Relaxed structures: P42/mnm MgF2(101) on P42/mnm FeF2(101)

1 cell of MgF2(101) on 1 of FeF2(101), with [010] along [010]; the film is strained by +3.6% and +0.7% in the plane and −1.4% along its normal. The learned potential PET-MAD placed the film on the substrate, for up to three pairs of terminations. DFT then relaxed up to 6 Å on each side of the interface, with the rest of the substrate held and the rest of the film rigid, and the same atoms of each slab alone.

The strained slab of P42/mnm MgF2(101) alone (32 F and 16 Mg atoms), relaxed in r2SCAN+rVV10:
48
Lattice="4.6183 0 0 0 5.6939 0 0 0 32" pbc="T T F"
F 0.972 0.258 6.542
F 1.345 3.105 6.542
Mg 2.17 1.562 7.293
Mg 0.147 4.409 7.293
F 3.693 2.734 7.947
F 3.242 5.581 7.947
F 1.392 1.409 9.072
F 0.925 4.257 9.072
Mg 4.596 2.628 9.755
Mg 2.34 5.475 9.755
F 3.712 0.997 10.502
F 3.224 3.844 10.502
F 0.902 2.56 11.523
F 1.416 5.407 11.524
Mg 0.004 0.923 12.268
Mg 2.314 3.769 12.267
F 3.219 2.128 13.002
F 3.718 4.974 13.003
F 0.91 0.837 14.022
F 1.407 3.683 14.022
Mg 2.314 2.042 14.757
Mg 0.004 4.889 14.757
F 3.219 0.4 15.492
F 3.718 3.247 15.492
F 1.407 1.956 16.512
F 0.91 4.803 16.512
Mg 2.314 0.315 17.247
Mg 0.004 3.162 17.247
F 3.718 1.519 17.982
F 3.219 4.367 17.981
F 1.407 0.228 19.002
F 0.91 3.076 19.002
Mg 0.004 1.434 19.737
Mg 2.314 4.281 19.737
F 3.219 2.639 20.471
F 3.718 5.486 20.472
F 0.913 1.356 21.498
F 1.404 4.202 21.498
Mg 2.29 2.569 22.239
Mg 0.029 5.416 22.239
F 3.241 0.945 22.926
F 3.699 3.791 22.926
F 1.384 2.463 24.052
F 0.937 5.31 24.052
Mg 2.458 0.795 24.702
Mg 4.482 3.642 24.703
F 3.651 2.103 25.463
F 3.286 4.948 25.464
